Relaxed structures from a DFT study of an O vacancy holding one H in amorphous InGaZnO4 (cooled at 270 K/ps)

They can include metastable forms and reference structures, such as a clean host or a free molecule. Learned potentials proposed many of the starting structures, and made any amorphous part.

A periodic cell (Ga24HIn24O95Zn24, charge +1), relaxed in r2SCAN:
168
Lattice="12.9558 0 0 0 12.9558 0 0 0 12.9558" pbc="T T T"
O 4.529 4.415 0.169
Ga 10.166 5.153 0.418
O 9.398 6.818 0.407
Zn 4.594 11.927 0.374
O 10.66 1.23 0.706
Zn 4.472 2.182 0.684
Zn 7.576 3.444 0.764
Ga 1.897 10.859 0.871
Ga 5.214 6.021 0.966
O 6 10.602 0.972
O 7.929 12.789 1.135
Zn 12.515 0.23 1.222
O 2.563 1.505 1.262
O 9.38 3.735 1.277
O 11.732 4.646 1.255
In 0.468 5.839 1.423
O 3.657 6.999 1.352
O 9.784 9.824 1.407
O 1.817 4.264 1.498
O 12.282 7.846 1.452
O 4.923 0.329 1.69
O 0.347 11.468 1.656
O 6.186 2.602 1.826
Ga 10.956 2.842 1.821
In 11.865 10.003 1.843
Zn 9.715 7.918 1.871
O 12.649 1.966 2.019
O 3.188 10.345 2.053
Zn 9.063 11.498 2.135
Ga 6.623 0.781 2.194
Ga 1.379 2.623 2.168
O 6.158 5.432 2.43
Zn 3.701 8.409 2.651
H 10.601 12.178 2.658
Ga 6.069 10.296 2.831
O 5.643 8.547 2.936
Zn 3.367 0.664 2.966
Ga 5.733 3.799 3.242
O 7.785 10.747 3.347
O 1.006 6.335 3.385
O 10.392 2.375 3.541
O 10.234 7.167 3.478
Zn 10.666 0.506 3.712
O 3.978 3.98 3.677
Zn 6.15 6.893 3.775
In 12.288 7.467 3.812
O 12.335 9.553 3.801
O 7.246 0.613 3.898
O 1.686 2.17 3.932
Zn 2.76 5.553 3.864
Ga 3.189 10.84 3.879
O 4.993 11.352 3.928
O 2.221 12.352 4.055
O 4.47 1.515 4.375
O 7.12 3.45 4.442
O 3 9.102 4.425
O 4.368 6.591 4.697
Ga 8.008 1.874 5.043
Ga 3.152 2.782 4.961
O 7.53 6.658 5.039
Ga 8.315 11.212 5.014
Zn 11.188 3.021 5.164
O 9.426 12.743 5.165
In 9.326 7.683 5.293
In 5.507 12.928 5.293
In 1.115 0.577 5.384
O 11.961 0.842 5.361
O 9.363 9.795 5.529
O 2.416 4.509 5.625
In 8.14 4.752 5.678
Ga 4.017 8.184 5.651
Zn 12.316 9.673 5.686
O 11.541 7.728 5.849
O 9.348 2.807 6.022
O 12.184 4.287 6.175
O 7.023 11.576 6.269
O 2.476 1.737 6.425
Zn 4.033 5.524 6.402
O 9.779 5.826 6.396
O 5.375 9.207 6.37
Ga 10.807 12.791 6.418
O 6.867 1.388 6.498
Ga 0.997 4.522 6.806
O 11.426 11.127 6.82
O 4.237 12.299 6.832
Ga 11.572 6.093 6.862
O 0.832 9.518 6.931
O 3.177 7.201 6.958
O 0.383 6.202 7.403
O 8.459 8.136 7.471
Ga 6.629 8.426 7.521
O 0.929 12.598 7.495
O 7.441 4.595 7.607
In 9.773 9.853 7.582
O 4.856 4.36 7.652
In 7.742 12.769 7.771
O 9.818 0.536 7.868
Zn 10.287 2.496 7.901
In 1.531 7.889 7.913
In 4.741 10.663 7.944
In 6.251 2.691 8.03
In 3.001 0.547 8.095
O 5.637 7.033 8.138
Zn 8.811 6.165 8.203
O 1.745 3.763 8.28
In 0.021 10.708 8.391
O 12.134 2.146 8.62
Ga 0.048 0.583 8.844
O 10.72 6.406 8.779
O 11.353 9.299 8.77
O 3.334 9.385 8.832
O 4.368 1.981 8.927
Ga 6.259 5.424 8.894
O 6.37 9.685 8.895
O 8.798 11.174 8.939
O 9.686 3.767 9.165
O 7.027 0.948 9.296
In 3.562 3.981 9.261
In 4.197 7.615 9.627
O 3.975 12.073 9.565
O 11.925 12.221 9.642
O 1.607 1.046 9.79
O 7.711 6.27 9.799
O 2.093 7.129 9.765
In 0.694 3.079 9.945
O 6.481 3.635 9.924
Ga 10.925 7.935 9.87
Ga 10.861 4.934 9.96
In 9.911 12.686 9.954
Zn 7.864 9.729 10.081
O 12.624 4.825 10.193
O 4.743 5.611 10.158
O 0.969 10.453 10.229
In 5.24 0.702 10.463
Ga 0.977 6.028 10.709
In 2.984 10.494 10.687
In 8.419 3.349 10.828
O 12.359 7.338 10.813
O 9.398 8.437 10.791
O 2.239 4.452 10.863
O 10.123 1.497 11.03
Zn 12.677 11.354 11.387
Zn 5.599 4.449 11.521
O 9.947 4.898 11.541
O 4.186 8.823 11.5
O 3.976 1.747 11.812
In 8.035 6.681 11.781
O 5.852 12.263 11.835
O 9.084 12.043 11.881
Zn 11.833 1.646 11.959
O 0.534 2.572 11.969
O 7.595 9.815 12.003
In 1.996 0.969 12.067
O 0.065 0.016 12.3
O 7.764 1.993 12.308
O 7.368 4.703 12.274
Zn 9.679 9.774 12.309
In 12.901 8.373 12.432
O 1.335 6.529 12.535
O 11.651 10.073 12.457
O 2.814 11.851 12.495
Ga 7.308 11.561 12.633
Ga 9.14 0.851 12.666
Zn 2.612 4.358 12.715
Zn 2.96 7.84 12.726
Zn 5.843 9.018 12.714
O 6.209 7.152 12.817
O 1.704 9.349 12.798

A periodic cell (Ga24HIn24O95Zn24, charge +1), relaxed in HSE06:
168
Lattice="12.9558 0 0 0 12.9558 0 0 0 12.9558" pbc="T T T"
O 4.522 4.436 0.167
Ga 10.16 5.145 0.417
O 9.392 6.806 0.404
Zn 4.6 11.946 0.37
O 10.671 1.241 0.683
Zn 4.472 2.159 0.685
Zn 7.596 3.435 0.755
Ga 1.897 10.848 0.873
Ga 5.208 6.038 0.96
O 5.996 10.612 0.973
O 7.926 12.803 1.126
Zn 12.521 0.218 1.214
O 11.732 4.644 1.238
O 2.571 1.498 1.257
O 9.387 3.74 1.296
O 3.666 7.024 1.349
In 0.458 5.821 1.419
O 9.804 9.829 1.414
O 1.805 4.256 1.49
O 12.265 7.841 1.452
O 4.935 0.337 1.701
O 0.343 11.45 1.651
O 6.193 2.611 1.825
Ga 10.968 2.838 1.809
Zn 9.721 7.915 1.86
In 11.872 9.995 1.851
O 12.661 1.962 1.989
O 3.176 10.344 2.067
Zn 9.064 11.509 2.127
Ga 6.634 0.791 2.197
Ga 1.386 2.612 2.157
O 6.135 5.451 2.428
H 10.629 12.2 2.618
Zn 3.716 8.424 2.662
Ga 6.072 10.311 2.829
Zn 3.364 0.66 2.978
O 5.652 8.566 2.957
Ga 5.725 3.819 3.227
O 7.785 10.766 3.346
O 0.98 6.323 3.372
O 10.43 2.38 3.529
O 10.234 7.176 3.478
Zn 10.671 0.513 3.729
O 3.979 3.973 3.692
Zn 6.147 6.9 3.783
In 12.278 7.46 3.801
O 12.344 9.533 3.798
O 7.254 0.647 3.904
O 1.695 2.15 3.918
Zn 2.746 5.541 3.865
Ga 3.193 10.839 3.887
O 4.993 11.36 3.931
O 2.219 12.341 4.071
O 4.463 1.499 4.395
O 3.011 9.109 4.446
O 7.091 3.497 4.453
O 4.356 6.596 4.701
Ga 7.952 1.926 5.049
Ga 3.145 2.766 4.956
O 7.543 6.66 5.032
Ga 8.326 11.195 5.014
O 9.469 12.681 5.146
Zn 11.158 3.046 5.159
In 9.331 7.672 5.288
In 5.511 12.923 5.299
In 1.117 0.564 5.384
O 11.978 0.812 5.371
O 2.399 4.496 5.62
O 9.336 9.763 5.553
In 8.123 4.77 5.702
Ga 4.021 8.183 5.664
Zn 12.328 9.652 5.688
O 11.545 7.708 5.835
O 9.323 2.82 6.004
O 12.172 4.293 6.177
O 7.042 11.61 6.256
O 2.462 1.727 6.42
Zn 4.009 5.51 6.39
O 9.77 5.836 6.404
O 5.37 9.203 6.392
Ga 10.82 12.759 6.411
O 6.849 1.411 6.506
Ga 0.983 4.515 6.803
O 11.43 11.097 6.826
O 4.258 12.307 6.849
Ga 11.566 6.09 6.86
O 3.195 7.198 6.978
O 0.826 9.49 6.955
O 0.377 6.194 7.394
O 8.451 8.141 7.503
O 0.939 12.579 7.492
O 7.425 4.605 7.617
Ga 6.628 8.455 7.552
In 9.776 9.839 7.589
O 4.851 4.375 7.66
O 9.825 0.523 7.849
In 7.749 12.786 7.761
Zn 10.297 2.472 7.932
In 1.529 7.858 7.902
In 6.226 2.695 8.04
In 4.733 10.667 7.951
In 3.003 0.551 8.085
Zn 8.804 6.191 8.217
O 5.659 7.073 8.215
O 1.742 3.772 8.275
In 0.024 10.691 8.393
O 12.155 2.129 8.618
Ga 0.069 0.568 8.837
O 10.717 6.403 8.792
O 11.345 9.292 8.781
O 3.355 9.386 8.844
O 4.347 1.994 8.927
Ga 6.251 5.43 8.906
O 6.391 9.755 8.877
O 8.818 11.186 8.921
O 9.692 3.752 9.181
O 6.976 0.937 9.262
In 3.552 3.988 9.252
In 4.169 7.609 9.64
O 3.964 12.075 9.564
O 11.945 12.207 9.628
O 1.618 1.046 9.773
O 7.728 6.213 9.834
O 2.071 7.132 9.762
In 0.699 3.076 9.93
O 6.464 3.635 9.923
Ga 10.916 7.933 9.884
In 9.941 12.659 9.938
Ga 10.862 4.93 9.967
Zn 7.866 9.77 10.086
O 12.623 4.815 10.19
O 4.723 5.609 10.154
O 0.988 10.456 10.217
In 5.22 0.69 10.446
Ga 0.966 6.023 10.713
In 2.989 10.498 10.675
In 8.394 3.413 10.818
O 12.341 7.328 10.833
O 9.39 8.444 10.799
O 2.234 4.457 10.851
O 10.17 1.446 10.999
Zn 12.696 11.337 11.387
Zn 5.592 4.472 11.523
O 9.953 4.881 11.546
O 4.167 8.828 11.498
O 3.977 1.721 11.812
In 8.023 6.688 11.797
O 5.857 12.292 11.837
Zn 11.86 1.619 11.948
O 0.558 2.55 11.936
O 9.082 12.046 11.869
O 7.588 9.842 12.003
In 2.006 0.96 12.055
O 0.098 -0.001 12.299
O 7.82 2.024 12.277
O 7.358 4.716 12.285
Zn 9.681 9.788 12.313
In 12.88 8.358 12.446
O 1.318 6.518 12.54
O 11.656 10.064 12.451
O 2.818 11.828 12.496
Ga 9.172 0.861 12.618
Ga 7.306 11.585 12.632
Zn 2.611 4.363 12.708
Zn 2.936 7.85 12.734
Zn 5.84 9.036 12.7
O 6.21 7.167 12.814
O 1.669 9.336 12.821

A periodic cell (Ga24HIn24O95Zn24, net moment 1 μB), relaxed in r2SCAN:
168
Lattice="12.9558 0 0 0 12.9558 0 0 0 12.9558" pbc="T T T"
O 4.529 4.443 0.187
O 9.423 6.789 0.436
Zn 4.574 11.968 0.369
Ga 10.159 5.122 0.478
O 10.605 1.217 0.677
Zn 4.452 2.222 0.663
Zn 7.585 3.457 0.736
Ga 1.86 10.809 0.839
Ga 5.233 6.072 0.924
O 5.962 10.6 0.947
O 7.916 12.762 1.049
Zn 12.357 0.198 1.075
O 9.675 9.792 1.123
O 2.573 1.436 1.249
O 9.353 3.709 1.342
O 11.725 4.518 1.266
O 3.691 7.045 1.326
In 0.436 5.743 1.437
O 12.16 7.532 1.503
O 0.282 11.465 1.533
O 1.836 4.202 1.564
O 4.975 0.334 1.7
O 6.16 2.649 1.802
Ga 10.962 2.793 1.847
Zn 9.927 8.047 1.785
O 12.646 1.87 1.993
Zn 9.136 11.341 2.004
Ga 6.688 0.832 2.101
Ga 1.356 2.544 2.13
O 3.117 10.322 2.078
O 6.154 5.507 2.413
Zn 3.703 8.379 2.666
H 10.416 12.228 2.651
Ga 6.098 10.3 2.787
Zn 3.386 0.663 2.933
O 5.641 8.573 2.991
Ga 5.728 3.881 3.193
O 7.783 10.824 3.313
O 1.013 6.34 3.377
Zn 9.764 0.557 3.479
O 10.231 7.275 3.465
O 7.707 0.867 3.636
O 10.419 2.328 3.561
In 0.05 11.478 3.57
O 3.979 3.95 3.669
In 12.299 7.543 3.699
Zn 2.718 5.509 3.824
Zn 6.166 6.91 3.805
O 1.759 2.056 3.893
Ga 3.258 10.785 3.899
O 5.007 11.379 3.894
O 12.701 9.55 4.023
O 2.093 12.211 4.076
O 4.514 1.437 4.336
O 3.022 9.067 4.449
O 7.004 3.613 4.507
O 4.357 6.546 4.687
Ga 3.19 2.757 4.934
Ga 7.89 2.067 5.034
Ga 8.322 11.14 5.008
O 7.506 6.708 5.13
Zn 11.172 2.933 5.231
In 9.349 7.673 5.285
O 9.432 12.638 5.251
In 5.426 12.868 5.365
In 1.078 0.69 5.486
O 9.381 9.759 5.531
O 2.362 4.465 5.582
Ga 4.017 8.119 5.668
O 12.006 1.143 5.796
In 8.127 4.82 5.816
O 11.552 7.68 5.829
Zn 12.417 9.449 5.902
O 9.27 2.888 6.011
O 12.13 4.316 6.225
O 6.977 11.57 6.205
O 5.369 9.172 6.345
O 6.787 1.355 6.391
O 2.599 1.719 6.407
Zn 3.982 5.454 6.364
Ga 10.858 12.818 6.4
O 9.741 5.916 6.566
Ga 0.967 4.53 6.808
O 11.497 11.135 6.789
O 4.086 12.189 6.774
Ga 11.58 6.112 6.935
O 3.215 7.144 7.002
O 0.992 9.526 7.024
O 0.413 6.226 7.413
O 8.468 8.221 7.531
Ga 6.629 8.431 7.501
O 0.976 12.662 7.523
O 4.804 4.341 7.642
O 7.364 4.419 7.649
In 9.869 9.855 7.576
In 7.808 12.781 7.655
O 9.823 0.589 7.85
In 4.716 10.63 7.927
Zn 10.329 2.53 7.963
In 6.204 2.647 8.011
In 1.597 7.863 8.001
In 2.995 0.518 8.126
O 1.722 3.724 8.249
O 5.724 7.032 8.214
Zn 8.922 6.435 8.366
In 0.08 10.768 8.377
O 11.476 9.262 8.713
O 12.131 2.21 8.767
O 6.356 9.719 8.841
Ga 0.058 0.65 8.862
O 4.349 1.956 8.911
Ga 6.289 5.372 8.901
O 10.829 6.542 8.909
O 3.378 9.325 8.861
O 8.829 11.183 8.852
O 6.993 0.901 9.179
O 9.73 3.85 9.162
In 3.543 3.973 9.252
O 4.015 12.066 9.531
O 11.912 12.262 9.543
In 4.231 7.58 9.696
O 1.624 1.075 9.813
O 7.786 6.078 9.841
O 2.1 7.124 9.862
In 9.907 12.702 9.906
In 0.72 3.149 10.002
O 6.421 3.546 9.965
Ga 10.88 5.016 10.014
Zn 7.869 9.744 9.979
Ga 11.059 8.131 10.079
O 12.65 4.898 10.248
O 4.777 5.595 10.159
O 1.064 10.609 10.18
In 5.264 0.734 10.446
O 9.298 8.379 10.693
In 3.035 10.512 10.668
In 8.41 3.439 10.796
Ga 0.902 6.149 10.845
O 2.289 4.381 10.86
O 10.095 1.511 10.995
O 12.365 7.383 11.136
Zn 12.629 11.355 11.283
Zn 5.585 4.416 11.534
O 4.108 8.829 11.549
O 9.981 4.83 11.596
O 11.411 9.926 11.65
O 3.97 1.705 11.819
In 8.072 6.706 11.802
O 9.008 12.075 11.77
O 5.802 12.291 11.822
Zn 11.796 1.691 11.881
O 7.462 9.853 11.865
O 0.508 2.563 12.01
In 1.971 0.957 12.05
O 0.011 0.003 12.197
Zn 9.531 9.824 12.179
O 7.742 2.029 12.264
O 7.352 4.738 12.284
O 2.802 11.805 12.498
Ga 9.096 0.856 12.603
O 1.493 6.311 12.62
Ga 7.268 11.568 12.578
Zn 2.607 4.494 12.74
Zn 2.815 7.829 12.734
Zn 5.794 9.038 12.668
O 6.218 7.187 12.763
In 12.525 8.627 12.789
O 1.51 9.281 12.863

A periodic cell (Ga24HIn24O95Zn24, net moment 1 μB), relaxed in HSE06:
168
Lattice="12.9558 0 0 0 12.9558 0 0 0 12.9558" pbc="T T T"
Zn 4.575 12.326 0.127
O 4.483 4.464 0.231
O 10.643 1.251 0.54
O 9.282 6.764 0.529
Ga 10.101 5.138 0.57
Zn 4.445 2.365 0.654
Zn 7.609 3.438 0.696
Ga 1.92 10.792 0.824
Ga 5.185 6.114 0.937
O 5.921 10.673 0.935
Zn 12.413 0.196 1.019
O 7.908 12.82 1.005
O 2.626 1.534 1.22
O 9.716 9.802 1.169
O 11.691 4.55 1.301
O 3.641 7.073 1.338
O 9.334 3.695 1.408
In 0.4 5.771 1.39
O 1.781 4.24 1.548
O 12.132 7.545 1.467
O 0.291 11.434 1.473
O 4.988 0.306 1.74
O 6.167 2.665 1.778
Ga 10.978 2.772 1.813
Zn 9.785 8.047 1.826
O 12.676 1.873 1.901
Zn 9.111 11.364 2.015
Ga 6.682 0.84 2.081
Ga 1.36 2.571 2.115
O 3.041 10.285 2.162
O 6.11 5.55 2.408
H 10.394 12.259 2.633
Zn 3.675 8.402 2.7
Ga 6.041 10.356 2.76
Zn 3.416 0.697 2.907
O 5.62 8.614 2.981
Ga 5.661 3.922 3.141
O 0.985 6.37 3.326
O 7.745 10.849 3.318
Zn 9.741 0.554 3.547
O 10.519 2.249 3.512
O 10.21 7.275 3.466
In 0.043 11.482 3.5
O 7.671 0.867 3.625
O 3.903 3.921 3.575
In 12.277 7.578 3.622
Zn 2.674 5.491 3.767
Zn 6.157 6.952 3.8
O 1.754 2.023 3.865
O 4.972 11.386 3.923
O 12.667 9.571 3.98
Ga 3.227 10.789 3.96
O 2.031 12.191 4.111
O 4.492 1.431 4.371
O 6.799 3.663 4.548
O 3.022 9.075 4.53
O 4.344 6.544 4.679
Ga 7.745 2.127 4.945
Ga 3.171 2.74 4.903
Ga 8.294 11.122 5.018
O 7.528 6.687 5.093
Zn 11.091 2.854 5.269
In 9.353 7.643 5.289
O 9.437 12.589 5.298
In 5.432 12.865 5.371
In 1.073 0.676 5.485
O 2.392 4.449 5.564
O 9.306 9.713 5.564
O 11.583 7.651 5.738
Ga 4.032 8.097 5.692
O 12.017 1.088 5.805
O 9.15 2.962 5.757
In 8.118 4.813 5.766
Zn 12.394 9.462 5.852
O 12.225 4.262 6.05
O 6.987 11.606 6.236
Zn 3.996 5.427 6.328
O 5.415 9.118 6.343
O 6.783 1.367 6.372
O 2.546 1.752 6.416
Ga 10.884 12.777 6.431
O 9.799 5.873 6.527
Ga 11.635 5.99 6.642
O 4.063 12.13 6.709
Ga 1 4.472 6.784
O 11.483 11.071 6.803
O 3.249 7.11 7.041
O 0.924 9.441 7.034
O 0.359 6.154 7.366
Ga 6.674 8.419 7.523
O 1.023 12.625 7.522
O 4.895 4.353 7.603
O 8.493 8.11 7.552
In 9.837 9.785 7.58
In 7.894 12.829 7.63
O 7.454 4.529 7.685
O 9.907 0.503 7.924
In 1.551 7.763 7.925
In 4.743 10.601 7.871
In 6.306 2.686 7.973
In 3.05 0.478 8.065
O 1.788 3.873 8.301
O 5.752 7.08 8.305
Zn 8.928 6.247 8.357
In 0.086 10.715 8.375
O 4.45 1.884 8.796
Zn 10.446 2.162 8.839
O 3.402 9.329 8.825
O 11.393 9.301 8.813
O 6.393 9.756 8.791
O 8.815 11.122 8.839
Ga 0.218 0.625 8.912
O 12.355 2.22 8.863
Ga 6.25 5.403 8.905
O 7.076 0.974 9.121
O 10.741 6.525 9.083
In 3.662 3.866 9.192
O 9.778 3.842 9.286
O 4.081 12.041 9.455
O 12.037 12.24 9.521
In 4.151 7.591 9.676
O 1.777 1.056 9.804
O 1.985 7.132 9.833
O 6.302 3.606 9.939
O 7.795 5.968 9.935
Zn 7.785 9.788 10.046
In 10.031 12.368 9.967
In 0.843 3.256 10.052
Ga 10.917 5.03 10.147
O 4.675 5.634 10.124
Ga 10.917 8.096 10.088
O 1.118 10.537 10.145
In 5.35 0.691 10.333
O 12.712 4.987 10.374
In 3.088 10.54 10.617
O 10.257 1.304 10.8
In 8.274 3.726 10.772
O 9.236 8.422 10.801
Ga 0.674 6.478 10.902
O 2.704 3.706 10.973
O 12.213 7.591 11.29
Zn 12.811 11.394 11.275
Zn 5.468 4.525 11.534
O 4.046 8.827 11.53
O 9.967 4.864 11.692
O 5.891 12.204 11.654
Zn 11.862 1.651 11.841
O 11.376 10.234 11.785
O 8.983 12.057 11.78
In 7.997 6.775 11.863
O 7.439 9.841 11.932
In 2.049 1.08 11.999
O 4.158 1.352 11.956
O 0.51 2.613 11.994
O 7.885 2.136 12.132
O 0.163 0.053 12.173
Zn 9.498 9.882 12.227
O 7.232 4.798 12.34
Ga 9.142 0.879 12.462
O 1.506 6.247 12.541
O 2.817 11.751 12.458
Ga 7.236 11.558 12.639
Zn 2.548 4.489 12.702
Zn 5.704 9.101 12.692
O 6.136 7.237 12.761
Zn 2.757 7.851 12.752
In 12.362 8.9 12.948
O 1.425 9.253 12.928

A periodic cell (Ga24HIn24O95Zn24, charge -1), relaxed in r2SCAN:
168
Lattice="12.9558 0 0 0 12.9558 0 0 0 12.9558" pbc="T T T"
O 4.521 4.422 0.118
Ga 10.137 5.048 0.382
O 9.451 6.734 0.358
Zn 4.542 11.874 0.377
O 10.591 1.196 0.638
Zn 4.44 2.138 0.635
Zn 7.545 3.409 0.688
Ga 1.84 10.8 0.807
Ga 5.222 6.029 0.87
O 5.993 10.562 0.925
O 9.53 9.748 1.068
O 7.872 12.756 1.058
Zn 12.35 0.089 1.162
O 2.538 1.457 1.226
O 11.7 4.514 1.225
O 9.325 3.672 1.306
O 3.687 7.024 1.259
In 0.38 5.782 1.432
O 12.187 7.625 1.481
O 1.789 4.244 1.562
O 4.872 0.284 1.68
Zn 9.93 8.021 1.692
O 0.313 11.381 1.66
O 6.136 2.573 1.763
Ga 10.927 2.76 1.807
O 12.615 1.853 1.916
O 3.19 10.333 1.974
Zn 9.145 11.353 1.956
Ga 6.594 0.738 2.122
Ga 1.305 2.564 2.078
O 6.121 5.426 2.356
H 10.539 12.149 2.387
Zn 3.732 8.395 2.563
Ga 6.182 10.25 2.764
Zn 3.251 0.621 2.929
O 5.66 8.535 2.921
Ga 5.682 3.801 3.159
O 7.862 10.758 3.287
O 1.003 6.433 3.353
O 10.32 7.448 3.433
O 10.481 2.258 3.548
Zn 10.667 0.362 3.552
O 3.932 3.927 3.638
Zn 6.146 6.855 3.715
In 12.375 7.767 3.679
In 0.24 10.886 3.678
O 7.219 0.639 3.835
Zn 2.695 5.507 3.786
Ga 3.351 10.809 3.812
O 1.636 2.076 3.853
O 5.098 11.329 3.862
O 2.074 12.104 4.027
O 4.353 1.406 4.333
O 3.018 9.08 4.339
O 7.012 3.499 4.403
O 12.253 12.563 4.514
O 4.355 6.534 4.625
Ga 7.953 1.933 4.948
Ga 3.083 2.73 4.898
Ga 8.381 11.248 4.949
O 7.55 6.659 4.957
O 9.473 12.772 5.113
Zn 11.115 3.02 5.227
In 9.323 7.719 5.222
In 5.536 12.925 5.242
In 0.839 0.735 5.425
O 9.405 9.818 5.492
O 2.342 4.477 5.556
Ga 3.995 8.12 5.575
In 8.13 4.771 5.66
O 11.557 7.771 5.797
Zn 12.346 9.546 5.818
O 9.226 2.91 5.889
O 12.144 4.391 6.173
O 7.052 11.577 6.189
O 11.857 1.467 6.313
Zn 3.98 5.461 6.322
O 5.343 9.168 6.272
Ga 10.928 12.816 6.291
O 6.835 1.386 6.419
O 2.398 1.718 6.363
O 9.762 5.92 6.401
O 4.196 12.264 6.716
Ga 0.964 4.573 6.801
O 11.433 11.11 6.82
Ga 11.575 6.147 6.857
O 3.142 7.151 6.875
O 0.929 9.549 6.952
O 0.392 6.271 7.404
O 8.427 8.167 7.415
Ga 6.594 8.417 7.443
O 0.926 12.634 7.517
O 4.813 4.344 7.598
O 7.39 4.569 7.558
In 9.796 9.846 7.559
In 7.779 12.783 7.685
O 9.795 0.494 7.84
In 4.707 10.643 7.839
Zn 10.52 2.377 7.908
In 1.593 7.909 7.949
In 2.978 0.525 8.017
In 6.239 2.679 7.967
O 5.633 7.033 8.123
O 1.708 3.755 8.244
Zn 8.854 6.253 8.202
In 0.017 10.744 8.368
O 11.415 9.211 8.678
O 4.351 1.956 8.847
Ga 6.265 5.409 8.846
O 10.76 6.442 8.823
O 3.358 9.328 8.783
O 6.316 9.689 8.787
Ga 0.081 0.625 8.883
O 8.786 11.136 8.882
O 9.734 3.733 9.037
O 12.122 2.158 9.053
O 6.985 0.914 9.214
In 3.548 3.961 9.216
O 3.994 12.05 9.459
O 11.912 12.241 9.572
In 4.216 7.59 9.658
O 1.669 1.045 9.803
O 7.735 6.184 9.758
O 2.09 7.134 9.812
O 6.47 3.592 9.878
Ga 10.88 4.888 9.902
Zn 7.822 9.708 9.945
In 9.894 12.672 9.893
In 0.767 3.139 10.039
Ga 10.985 7.998 9.961
O 4.768 5.595 10.119
O 12.647 4.886 10.202
O 1.04 10.542 10.153
In 5.223 0.691 10.404
In 3.025 10.515 10.607
In 8.441 3.309 10.731
O 9.298 8.359 10.679
O 2.306 4.404 10.846
Ga 0.884 6.152 10.787
O 10.056 1.476 11
O 12.339 7.39 11.042
Zn 12.656 11.365 11.276
Zn 5.608 4.407 11.477
O 9.988 4.724 11.502
O 4.098 8.823 11.498
In 8.066 6.678 11.737
O 11.403 10.017 11.726
O 3.961 1.693 11.778
O 7.42 9.826 11.809
O 8.965 12.049 11.77
O 5.749 12.249 11.809
Zn 11.793 1.638 11.899
In 1.967 0.934 12.046
O 0.515 2.533 12.024
Zn 9.518 9.824 12.127
O 7.698 1.985 12.228
O 7.381 4.695 12.218
O 0.029 12.916 12.282
O 2.774 11.785 12.452
Ga 9.059 0.823 12.608
O 1.435 6.323 12.581
Zn 5.793 9.002 12.631
Ga 7.234 11.538 12.555
Zn 2.586 4.508 12.737
O 6.219 7.148 12.724
Zn 2.798 7.813 12.676
In 12.523 8.625 12.69
O 1.508 9.263 12.842
